Relaxed point defects in ZnBe3Te4 (I-42m)

Each is one defect in a periodic cell, named by the atoms that it adds and removes. Nearby atoms may have rearranged, and its site needn't be the most stable one. Unless it was free, the lattice is the bulk crystal's, which may come from another functional.

Be in place of one Te atom (Be19Te23Zn6, charge +4), loosely relaxed in r2SCAN:
48
Lattice="2.8881 -8.6643 -5.7599 2.8881 8.6643 -5.7599 8.6643 -2.8881 5.7599" pbc="T T T"
Be 5.842 -2.938 -8.698
Be 9.077 -0.285 -8.388
Be 5.491 3.3 -8.384
Be 5.382 -0.385 -8.322
Te 4.411 -4.359 -7.331
Te 7.226 -1.358 -7.24
Te 4.409 1.451 -7.246
Be 6.11 -5.459 -6.143
Zn 2.938 -2.815 -5.81
Be 5.826 0.058 -5.672
Zn 8.845 -3.094 -5.583
Te 7.102 -4.452 -4.252
Te 12.958 -4.357 -4.322
Te 4.426 -1.333 -4.302
Te 10.197 -1.318 -4.304
Te 7.214 1.415 -4.289
Te 4.467 4.439 -4.308
Be 2.931 0.06 -2.954
Be 8.723 -5.777 -2.941
Be 5.791 -2.816 -2.933
Be 11.462 -2.825 -2.906
Be 8.662 0.003 -2.909
Be 5.819 2.894 -2.948
Te 10.057 -9.922 -1.552
Te 1.628 -1.497 -1.557
Te 4.323 1.526 -1.567
Te 10.078 1.553 -1.592
Te 7.327 4.292 -1.579
Te 7.339 -7.232 -1.515
Te 4.323 -4.21 -1.517
Te 10.05 -4.243 -1.549
Te 7.316 -1.504 -1.546
Be 8.551 2.761 -0.207
Be 8.675 -2.867 -0.071
Zn 5.858 0.043 -0.057
Be 8.688 -8.629 -0.016
Zn 5.811 -5.741 -0.003
Be 2.935 -2.855 -0.02
Zn 11.364 0.203 0.168
Te 10.059 -7.219 1.42
Te 4.345 -1.494 1.423
Te 7.334 1.547 1.449
Te 7.331 -4.215 1.451
Te 10.037 -1.529 1.462
Be 8.698 -5.696 2.817
Be 5.854 -2.856 2.827
Be 8.715 0.023 2.787
Zn 8.483 -3.073 5.34

Be in place of one Te atom (Be19Te23Zn6, charge -2), loosely relaxed in r2SCAN:
48
Lattice="2.8881 -8.6643 -5.7599 2.8881 8.6643 -5.7599 8.6643 -2.8881 5.7599" pbc="T T T"
Be 5.813 2.63 -8.809
Be 5.723 -2.831 -8.732
Te 4.405 -4.417 -7.366
Te 7.143 -1.384 -7.301
Te 4.362 1.307 -7.275
Be 5.558 -6.115 -5.886
Zn 8.521 -2.975 -5.753
Be 5.748 -0.069 -5.804
Be 11.562 -0.016 -5.711
Zn 3.378 -6.919 -5.37
Te 12.993 -4.302 -4.367
Te 6.958 -4.639 -4.3
Te 4.374 -1.462 -4.317
Te 10.13 -1.455 -4.263
Te 7.135 1.325 -4.291
Te 4.39 4.387 -4.293
Be 4.85 -6.923 -3.883
Be 5.775 -8.544 -2.915
Be 8.598 -5.864 -2.881
Be 5.706 -3.009 -2.915
Be 11.552 -2.997 -2.918
Be 2.846 -0.129 -2.893
Be 8.645 -0.048 -2.89
Be 5.763 2.854 -2.921
Be 8.675 5.752 -2.84
Te 4.255 1.442 -1.595
Te 4.202 -4.369 -1.536
Te 9.987 -4.326 -1.527
Te 7.249 -1.602 -1.54
Te 10.014 1.495 -1.495
Te 7.262 4.229 -1.488
Te 10.111 -10.005 -1.424
Te 7.32 -7.357 -1.424
Te 1.472 -1.453 -1.398
Zn 11.504 -5.891 -0.044
Zn 5.777 -5.798 -0.02
Be 2.883 -2.891 -0.047
Be 8.633 -2.945 -0.02
Zn 5.728 -0.058 -0.027
Zn 11.546 -0.053 -0.016
Be 8.692 2.918 0.032
Te 7.251 1.505 1.441
Te 7.279 -4.29 1.526
Te 10.005 -1.566 1.474
Te 4.272 -1.544 1.533
Te 10.005 -7.317 1.568
Be 8.615 0.012 2.823
Be 8.711 -5.742 2.956

Be in place of one Te atom (Be19Te23Zn6, charge -4), loosely relaxed in r2SCAN:
48
Lattice="2.8881 -8.6643 -5.7599 2.8881 8.6643 -5.7599 8.6643 -2.8881 5.7599" pbc="T T T"
Be 5.684 -2.882 -8.665
Te 4.367 -4.454 -7.295
Te 7.141 -1.404 -7.292
Te 4.414 1.348 -7.303
Be 5.766 -0.044 -5.824
Be 5.477 -6.055 -5.66
Zn 8.599 -2.901 -5.675
Zn 3.628 -7.897 -5.024
Te 7.062 -4.504 -4.322
Te 12.95 -4.359 -4.336
Te 4.388 -1.405 -4.303
Te 10.219 -1.35 -4.28
Te 7.155 1.361 -4.307
Te 4.377 4.4 -4.29
Be 4.847 -6.753 -3.841
Be 3.076 -5.996 -3.155
Be 5.571 -8.518 -3.11
Be 8.575 -5.821 -2.897
Be 5.742 -2.971 -2.913
Be 11.574 -2.939 -2.921
Be 2.856 -0.076 -2.875
Be 8.674 -0.008 -2.912
Be 5.751 2.864 -2.908
Te 10.089 -10.1 -1.464
Te 7.291 -7.368 -1.495
Te 4.206 -4.265 -1.506
Te 10.006 -4.285 -1.54
Te 7.265 -1.538 -1.538
Te 4.216 1.502 -1.545
Te 10.029 1.522 -1.507
Te 7.262 4.259 -1.503
Te 1.457 -1.456 -1.445
Zn 5.795 -5.77 -0.093
Be 8.744 -8.647 -0.043
Zn 11.521 -5.838 -0.035
Be 8.642 -2.917 -0.035
Be 2.89 -2.848 -0.047
Zn 11.563 -0.057 -0.041
Zn 5.689 -0.025 -0.03
Be 8.65 2.91 0.027
Te 10.06 -7.307 1.52
Te 7.284 -4.265 1.489
Te 4.232 -1.518 1.507
Te 10.004 -1.542 1.471
Te 7.239 1.497 1.454
Be 8.739 -5.755 2.877
Be 5.772 -2.834 2.884
Be 8.579 -0.029 2.88

Be in place of one Te atom (Be19Te23Zn6, charge +1, atomic moments summing to 0.6 μB), loosely relaxed in r2SCAN:
48
Lattice="2.8881 -8.6643 -5.7599 2.8881 8.6643 -5.7599 8.6643 -2.8881 5.7599" pbc="T T T"
Be 6.806 0.863 -9.277
Be 5.745 -2.906 -8.706
Be 8.708 -0.025 -8.526
Be 5.589 3.063 -8.531
Te 4.366 -4.413 -7.307
Te 7.125 -1.43 -7.264
Te 4.463 1.309 -7.34
Be 6.011 -5.553 -6.07
Zn 8.684 -2.963 -5.759
Be 5.794 -0.037 -5.756
Zn 3.025 -8.384 -5.53
Te 7.095 -4.471 -4.261
Te 12.94 -4.42 -4.331
Te 4.38 -1.367 -4.278
Te 10.179 -1.401 -4.293
Te 7.167 1.353 -4.297
Te 4.421 4.398 -4.295
Be 11.546 -2.954 -2.959
Be 8.68 -5.823 -2.909
Be 5.748 -2.88 -2.92
Be 2.85 -0.01 -2.901
Be 8.665 -0.028 -2.911
Be 5.806 2.875 -2.936
Te 4.285 1.488 -1.551
Te 10.08 -10.022 -1.476
Te 7.308 -7.287 -1.486
Te 4.253 -4.26 -1.523
Te 10.026 -4.272 -1.54
Te 7.277 -1.537 -1.529
Te 10.048 1.504 -1.549
Te 7.303 4.236 -1.532
Te 1.486 -1.42 -1.428
Be 8.672 -8.676 -0.014
Zn 5.784 -5.773 -0.007
Zn 11.554 -5.755 -0.027
Be 8.654 -2.904 -0.044
Be 2.868 -2.839 -0.01
Zn 5.778 -0.025 -0.004
Zn 11.553 0.029 -0.018
Be 8.673 2.857 -0.044
Te 10.052 -1.532 1.432
Te 10.024 -7.255 1.475
Te 7.273 -4.228 1.483
Te 4.235 -1.482 1.509
Te 7.3 1.5 1.462
Be 8.655 -0.039 2.824
Be 8.656 -5.693 2.91
Be 5.786 -2.859 2.901

Be in place of one Te atom (Be19Te23Zn6, charge +3, atomic moments summing to 0.4 μB), relaxed in r2SCAN:
48
Lattice="2.8881 -8.6643 -5.7599 2.8881 8.6643 -5.7599 8.6643 -2.8881 5.7599" pbc="T T T"
Be 5.814 0.027 -8.959
Be 5.776 -2.951 -8.706
Be 9.002 -0.289 -8.41
Be 5.482 3.245 -8.405
Te 4.388 -4.385 -7.297
Te 7.137 -1.337 -7.318
Te 4.447 1.355 -7.344
Be 6.09 -5.487 -6.121
Zn 2.915 -2.822 -5.794
Zn 2.974 -8.584 -5.682
Zn 8.785 -3.031 -5.674
Be 5.8 0.035 -5.719
Te 7.106 -4.431 -4.27
Te 12.879 -4.444 -4.279
Te 4.405 -1.334 -4.291
Te 10.181 -1.341 -4.314
Te 7.188 1.393 -4.303
Te 4.45 4.425 -4.31
Be 5.811 2.887 -2.951
Be 8.709 -5.784 -2.942
Be 11.461 -2.894 -2.932
Be 5.771 -2.828 -2.93
Be 2.89 0.027 -2.913
Be 8.656 -0.004 -2.922
Te 4.314 1.51 -1.561
Te 10.062 1.534 -1.589
Te 7.313 4.27 -1.572
Te 10.114 -10 -1.455
Te 7.321 -7.255 -1.532
Te 10.024 -4.256 -1.534
Te 4.3 -4.223 -1.523
Te 7.306 -1.51 -1.545
Te 1.553 -1.439 -1.45
Be 8.609 2.807 -0.158
Be 8.661 -2.874 -0.055
Be 8.691 -8.644 -0.026
Zn 5.8 -5.754 -0.01
Be 2.924 -2.848 -0.021
Zn 5.849 0.033 -0.048
Zn 11.424 0.151 0.092
Te 10.029 -7.207 1.445
Te 7.315 -4.225 1.465
Te 4.355 -1.51 1.452
Te 10.05 -1.529 1.45
Te 7.338 1.528 1.467
Be 8.694 -0.019 2.83
Be 8.683 -5.674 2.875
Be 5.867 -2.872 2.883

Be in place of one Te atom (Be19Te23Zn6, charge -3, atomic moments summing to 0.5 μB), loosely relaxed in r2SCAN:
48
Lattice="2.8881 -8.6643 -5.7599 2.8881 8.6643 -5.7599 8.6643 -2.8881 5.7599" pbc="T T T"
Be 5.708 -2.855 -8.694
Te 4.39 -4.442 -7.33
Te 7.15 -1.394 -7.287
Te 4.381 1.316 -7.274
Be 5.492 -6.112 -5.756
Be 5.758 -0.062 -5.803
Zn 8.556 -2.954 -5.714
Zn 3.358 -7.316 -5.297
Te 12.984 -4.325 -4.354
Te 7.015 -4.571 -4.316
Te 4.381 -1.442 -4.303
Te 10.172 -1.417 -4.271
Te 7.148 1.342 -4.294
Te 4.385 4.39 -4.283
Be 4.798 -6.919 -3.873
Be 2.98 -6.068 -3.119
Be 5.718 -8.545 -2.963
Be 8.586 -5.834 -2.892
Be 5.724 -3.001 -2.911
Be 11.567 -2.975 -2.916
Be 2.853 -0.102 -2.879
Be 8.664 -0.032 -2.898
Be 5.758 2.853 -2.906
Be 8.663 5.781 -2.866
Te 4.232 1.473 -1.558
Te 10.074 -10.036 -1.472
Te 7.305 -7.356 -1.457
Te 4.194 -4.324 -1.527
Te 9.998 -4.31 -1.527
Te 7.26 -1.574 -1.539
Te 10.025 1.501 -1.494
Te 7.268 4.239 -1.495
Te 1.459 -1.454 -1.421
Zn 5.775 -5.78 -0.061
Be 2.883 -2.875 -0.05
Be 8.697 -8.662 0.011
Zn 11.519 -5.869 -0.039
Be 8.634 -2.935 -0.026
Zn 11.555 -0.059 -0.015
Zn 5.716 -0.047 -0.028
Be 8.681 2.917 0.032
Te 7.245 1.507 1.444
Te 10.035 -7.32 1.54
Te 7.278 -4.287 1.506
Te 10 -1.556 1.475
Te 4.255 -1.533 1.52
Be 8.599 0.002 2.841
Be 8.726 -5.756 2.919

Te in place of one Zn atom (Be48Te65Zn15, charge +2), relaxed in r2SCAN:
128
Lattice="0 -11.5524 -11.5198 -11.5524 0 -11.5198 11.5524 0 -11.5198" pbc="T T T"
Te -1.365 -10.183 -30.301
Be 0 -11.55 -28.784
Zn 2.889 -8.663 -28.785
Te -4.394 -10.173 -27.301
Te 1.371 -10.179 -27.302
Te -1.373 -7.152 -27.303
Be -2.88 -11.544 -25.914
Be -0.004 -8.667 -25.917
Be 5.76 -8.665 -25.913
Be 2.884 -5.79 -25.912
Te -7.269 -10.021 -24.541
Te -1.517 -10.03 -24.534
Te 4.251 -10.03 -24.538
Te -4.249 -7.298 -24.538
Te 1.521 -7.302 -24.538
Te -1.528 -4.276 -24.543
Zn -5.749 -11.546 -23.051
Zn -0.006 -5.799 -23.054
Zn 0.005 -11.546 -23.05
Be -2.883 -8.665 -23.033
Be 2.886 -8.665 -23.03
Be 8.608 -8.603 -22.963
Zn 5.78 -5.771 -22.999
Be 2.948 -2.944 -22.961
Te -4.254 -10.035 -21.54
Te 1.516 -10.034 -21.543
Te 7.27 -10.039 -21.54
Te -7.261 -7.26 -21.523
Te -1.514 -7.295 -21.54
Te 4.257 -7.292 -21.537
Te -4.286 -4.281 -21.521
Te 1.51 -4.281 -21.54
Te -9.815 -9.816 -21.378
Te -1.733 -1.732 -21.378
Be 2.886 -11.542 -20.16
Be -5.753 -8.664 -20.154
Be 0.008 -8.664 -20.159
Be -2.882 -5.792 -20.155
Be 8.6 -11.513 -20.101
Be 5.767 -8.651 -20.142
Be 11.52 -8.597 -20.1
Be 2.898 -5.783 -20.142
Be 8.657 -5.763 -20.143
Be 0.035 -2.95 -20.1
Be 5.788 -2.895 -20.14
Be 2.954 -0.031 -20.1
Te -1.363 -10.183 -18.78
Te 4.408 -10.181 -18.776
Te -4.405 -7.14 -18.767
Te 1.37 -7.143 -18.774
Te 7.144 -7.14 -18.776
Te -7.142 -4.405 -18.768
Te 4.411 -4.408 -18.776
Te 1.367 -1.364 -18.78
Te -7.119 -10.168 -18.749
Te -10.169 -7.119 -18.748
Te -1.379 -4.427 -18.747
Te -4.43 -1.375 -18.747
Be 0.002 -11.549 -17.288
Be 5.777 -11.522 -17.265
Zn -2.875 -8.659 -17.302
Zn 8.658 -8.653 -17.283
Zn 2.908 -8.644 -17.3
Be -5.774 -5.773 -17.267
Be 0.026 -5.773 -17.266
Be 5.777 -5.774 -17.273
Be 11.531 -5.771 -17.267
Zn -2.887 -2.883 -17.265
Zn 2.898 -2.894 -17.284
Zn 8.646 -2.906 -17.3
Be 5.779 -0.02 -17.267
Te -4.414 -10.162 -15.799
Te 1.38 -10.172 -15.797
Te -7.146 -7.142 -15.777
Te -1.378 -7.129 -15.793
Te 4.409 -7.142 -15.783
Te -10.166 -4.411 -15.798
Te -4.404 -4.402 -15.777
Te 1.377 -4.392 -15.781
Te 7.144 -4.405 -15.784
Te -7.131 -1.376 -15.793
Te -1.37 -1.367 -15.78
Te 4.397 -1.371 -15.783
Be 2.955 -11.486 -14.459
Be 0.063 -8.597 -14.461
Be 11.492 -2.95 -14.462
Be 8.599 -0.056 -14.463
Be 5.796 -8.647 -14.414
Be -2.881 -5.753 -14.392
Be 2.903 -5.755 -14.414
Be 8.652 -5.791 -14.415
Be -5.756 -2.879 -14.393
Be 0.007 -2.878 -14.396
Be 5.759 -2.897 -14.416
Be 2.883 0 -14.397
Te -1.683 -9.866 -13.183
Te -9.868 -1.68 -13.178
Te -4.268 -7.277 -13.02
Te 1.532 -7.272 -13.023
Te -7.28 -4.266 -13.02
Te -1.517 -4.245 -13.017
Te 4.254 -4.248 -13.018
Te -4.246 -1.518 -13.017
Te 1.522 -1.516 -13.015
Te 7.275 -1.525 -13.024
Be 2.97 -8.584 -11.566
Zn 5.782 -5.769 -11.556
Be 8.588 -2.962 -11.568
Te 0.002 -11.548 -11.521
Zn 0.011 -5.749 -11.535
Be -2.879 -2.879 -11.509
Be 2.886 -2.881 -11.513
Zn 5.753 -0.004 -11.533
Te -1.507 -7.266 -10.021
Te -4.252 -4.251 -10.017
Te 1.516 -4.252 -10.021
Te -7.268 -1.508 -10.018
Te -1.51 -1.508 -10.025
Te 4.256 -1.511 -10.02
Be 2.886 -5.752 -8.636
Be -0.004 -2.88 -8.641
Be 5.756 -2.879 -8.634
Be -2.882 -0.001 -8.641
Te -1.366 -4.403 -7.257
Te -4.404 -1.365 -7.256
Te 1.369 -1.363 -7.26
Zn 2.891 -2.875 -5.782
Te -1.377 -1.374 -4.278

One interstitial Zn atom (Be48Te64Zn17, charge +2), relaxed in r2SCAN:
129
Lattice="0 -11.5524 -11.5198 -11.5524 0 -11.5198 11.5524 0 -11.5198" pbc="T T T"
Te -1.363 -10.184 -30.299
Be -0.009 -11.544 -28.784
Te -4.403 -10.18 -27.305
Te 1.375 -10.179 -27.309
Te -1.372 -7.15 -27.313
Be -0.015 -8.678 -25.94
Te -4.267 -7.313 -24.557
Te 1.554 -7.329 -24.569
Te -1.521 -4.255 -24.563
Te -7.297 -10.031 -24.532
Te -1.515 -10.033 -24.539
Te 4.257 -10.032 -24.544
Be -2.921 -8.686 -23.071
Zn 0.076 -5.853 -23.128
Zn 5.759 -11.535 -23.031
Be 2.904 -8.681 -23.02
Te 1.511 -10.045 -21.555
Te 4.27 -7.287 -21.556
Te -4.312 -4.265 -21.555
Zn -1.436 -4.338 -21.591
Te -1.511 -1.464 -21.556
Te -10.038 -10.03 -21.536
Te -4.258 -10.034 -21.542
Te 7.286 -10.025 -21.548
Te -7.297 -7.292 -21.537
Te -1.518 -7.309 -21.535
Te 1.533 -4.257 -21.535
Be -8.654 -11.545 -20.172
Be -5.784 -8.673 -20.169
Be 2.881 -11.55 -20.15
Be 8.616 -11.506 -20.115
Be 0.047 -8.694 -20.119
Be 5.774 -8.656 -20.147
Be -2.951 -5.825 -20.106
Be 2.919 -5.824 -20.121
Be 0.048 -2.825 -20.104
Te -7.143 -10.187 -18.784
Te -1.37 -10.187 -18.78
Te 4.404 -10.181 -18.781
Te -4.425 -7.164 -18.753
Te 1.385 -7.16 -18.761
Te -10.185 -7.142 -18.778
Te 7.145 -7.14 -18.78
Te -7.146 -4.414 -18.779
Te 4.41 -4.407 -18.78
Te 1.389 -1.35 -18.755
Te -4.425 -1.35 -18.77
Te -1.383 -4.394 -18.726
Be 5.758 -11.534 -17.261
Zn -8.665 -8.663 -17.299
Zn -2.873 -8.68 -17.27
Zn 2.908 -8.684 -17.261
Zn 8.654 -8.666 -17.295
Be -5.785 -5.766 -17.264
Be 5.779 -5.783 -17.275
Zn 2.905 -2.903 -17.27
Be 0.044 -5.82 -17.242
Zn -2.948 -2.828 -17.236
Te -4.406 -10.183 -15.786
Te 1.368 -10.18 -15.782
Te -7.15 -7.15 -15.788
Te -1.376 -7.146 -15.778
Te 4.403 -7.143 -15.781
Te -10.178 -4.404 -15.794
Te -4.408 -4.408 -15.774
Te 1.372 -4.401 -15.778
Te 7.152 -4.397 -15.789
Te -7.148 -1.373 -15.784
Te -1.369 -1.367 -15.774
Te 4.405 -1.368 -15.786
Be -2.882 -11.542 -14.409
Be 2.904 -11.534 -14.415
Be -5.772 -8.66 -14.402
Be 0.008 -8.66 -14.398
Be 5.758 -8.68 -14.417
Be -8.651 -5.76 -14.418
Be -2.884 -5.771 -14.385
Be 2.883 -5.784 -14.395
Be 8.626 -5.819 -14.433
Be -5.776 -2.876 -14.395
Be -0.005 -2.892 -14.388
Be 5.766 -2.894 -14.412
Be -2.9 0.001 -14.393
Be 2.884 -0.004 -14.399
Te -1.529 -10.022 -13.022
Te -4.257 -7.297 -13.02
Te 1.518 -7.295 -13.015
Te -7.294 -4.259 -13.02
Te -1.519 -4.256 -13.013
Te 4.247 -4.245 -13.023
Te -10.016 -1.51 -13.037
Te -4.256 -1.521 -13.015
Te 1.52 -1.52 -13.021
Te 7.271 -1.497 -13.033
Zn 0.053 -11.501 -11.588
Zn 5.725 -5.829 -11.588
Be -8.642 -2.855 -11.552
Be 8.612 -2.836 -11.564
Be 2.885 -8.661 -11.516
Be -2.885 -8.649 -11.51
Zn -5.757 -5.766 -11.533
Zn 0 -5.774 -11.529
Be -2.887 -2.888 -11.513
Be 2.873 -2.891 -11.511
Zn -5.773 -0.001 -11.535
Zn -0.01 -0.018 -11.533
Te -1.516 -7.284 -10.026
Te -4.257 -4.257 -10.024
Te 1.508 -4.259 -10.024
Te -7.292 -1.519 -10.024
Te -1.517 -1.519 -10.024
Te 4.25 -1.512 -10.029
Be -0.007 -8.65 -8.644
Be -2.888 -5.773 -8.643
Be 2.874 -5.769 -8.646
Be -5.768 -2.891 -8.645
Be -0.003 -2.887 -8.64
Be 5.731 -2.84 -8.593
Be -2.885 -0.008 -8.646
Te -1.369 -4.408 -7.264
Te -4.41 -1.366 -7.263
Te 1.365 -1.367 -7.26
Be -0.005 -5.771 -5.767
Zn -2.886 -2.888 -5.785
Zn 2.891 -2.876 -5.776
Be -5.774 -0.002 -5.761
Be 0.007 -0.003 -5.755
Te -1.379 -1.374 -4.268
Be 0.044 -2.85 -2.915

One Zn vacancy (Be48Te64Zn15, charge -2), relaxed in r2SCAN:
127
Lattice="0 -11.5524 -11.5198 -11.5524 0 -11.5198 11.5524 0 -11.5198" pbc="T T T"
Te -1.361 -10.191 -30.317
Zn -2.87 -8.682 -28.826
Te -4.404 -10.178 -27.306
Te 1.375 -10.175 -27.312
Te -1.374 -7.147 -27.306
Be 2.89 -11.545 -25.924
Be -5.792 -8.675 -25.908
Be 0.005 -8.66 -25.925
Be -2.878 -5.761 -25.907
Te -7.315 -10.034 -24.535
Te -1.522 -10.03 -24.539
Te 4.258 -10.03 -24.538
Te -4.261 -7.291 -24.537
Te 1.521 -7.293 -24.538
Te -1.518 -4.238 -24.534
Zn 0.001 -11.551 -23.05
Zn 5.8 -11.544 -23.055
Zn 0.006 -5.752 -23.053
Be -8.714 -8.712 -22.976
Be -2.894 -8.659 -23.031
Be 2.891 -8.659 -23.035
Zn -5.778 -5.775 -23.023
Be -2.842 -2.839 -22.976
Te -10.116 -10.114 -21.627
Te -1.439 -1.438 -21.626
Te -4.27 -10.037 -21.549
Te 1.514 -10.035 -21.541
Te 7.312 -10.042 -21.549
Te -7.3 -7.298 -21.544
Te -1.516 -7.283 -21.548
Te 4.264 -7.286 -21.547
Te -4.256 -4.253 -21.543
Te 1.508 -4.24 -21.548
Be -8.72 -11.484 -20.214
Be -2.894 -11.543 -20.158
Be -11.485 -8.717 -20.213
Be -5.788 -8.66 -20.153
Be -0.01 -8.659 -20.156
Be 5.791 -8.676 -20.177
Be -8.663 -5.784 -20.155
Be -2.893 -5.766 -20.154
Be 2.874 -5.76 -20.177
Be -5.768 -2.889 -20.154
Be -0.07 -2.835 -20.212
Be -2.835 -0.068 -20.214
Te -7.148 -10.188 -18.783
Te -1.372 -10.181 -18.77
Te 4.412 -10.186 -18.78
Te -10.188 -7.146 -18.783
Te -4.409 -7.144 -18.776
Te 1.365 -7.141 -18.779
Te 7.148 -7.147 -18.78
Te -7.145 -4.407 -18.777
Te -1.366 -4.406 -18.782
Te 4.404 -4.404 -18.78
Te -4.406 -1.364 -18.782
Te 1.36 -1.361 -18.796
Be -5.777 -11.534 -17.273
Zn -8.653 -8.653 -17.302
Zn -2.896 -8.656 -17.268
Zn 2.869 -8.683 -17.286
Be -11.536 -5.775 -17.273
Be -5.778 -5.776 -17.272
Be -0.018 -5.777 -17.272
Be 5.776 -5.776 -17.276
Zn -8.658 -2.895 -17.269
Zn -2.901 -2.901 -17.302
Zn 2.87 -2.87 -17.306
Be -5.777 -0.016 -17.272
Be -0.001 0 -17.293
Te -4.399 -10.184 -15.774
Te 1.367 -10.182 -15.77
Te -1.369 -7.153 -15.773
Te 4.397 -7.154 -15.789
Te -7.149 -7.147 -15.779
Te -10.186 -4.397 -15.774
Te -4.407 -4.404 -15.779
Te 1.372 -4.403 -15.786
Te 7.154 -4.396 -15.79
Te -7.156 -1.366 -15.773
Te -1.378 -1.376 -15.793
Te 4.403 -1.372 -15.787
Be -5.764 -8.659 -14.403
Be -8.662 -5.761 -14.401
Be -2.894 -5.789 -14.401
Be 2.875 -5.79 -14.387
Be -5.792 -2.891 -14.402
Be -0.007 -2.89 -14.405
Be 5.79 -2.875 -14.389
Be -2.892 -0.005 -14.404
Be -2.834 -11.489 -14.345
Be -0.064 -8.719 -14.345
Be -11.491 -2.831 -14.345
Be -8.722 -0.062 -14.344
Te -4.246 -7.307 -13.013
Te 1.517 -7.314 -13.015
Te -1.523 -4.258 -13.018
Te 4.26 -4.259 -13.018
Te -7.309 -4.244 -13.012
Te -4.259 -1.521 -13.019
Te 1.521 -1.521 -13.02
Te 7.313 -1.516 -13.015
Te -1.429 -10.122 -12.938
Te -10.125 -1.428 -12.937
Be -2.831 -8.721 -11.575
Zn -5.777 -5.775 -11.557
Be -8.724 -2.829 -11.573
Zn -0.007 -5.8 -11.534
Be -2.892 -2.89 -11.515
Be 2.892 -2.891 -11.511
Zn -5.801 -0.007 -11.535
Te -1.51 -7.312 -10.03
Te -4.266 -4.264 -10.028
Te 1.513 -4.266 -10.029
Te -7.313 -1.508 -10.029
Te -1.516 -1.513 -10.023
Te 4.267 -1.512 -10.029
Be -2.875 -5.79 -8.658
Be -5.793 -2.874 -8.657
Be 0.007 -2.89 -8.637
Be 2.891 -0.006 -8.637
Te -1.366 -4.411 -7.261
Te -4.412 -1.365 -7.26
Te 1.37 -1.37 -7.25
Zn -2.869 -2.869 -5.768
Be -0.001 0.001 -5.735
Te -1.37 -1.368 -4.251
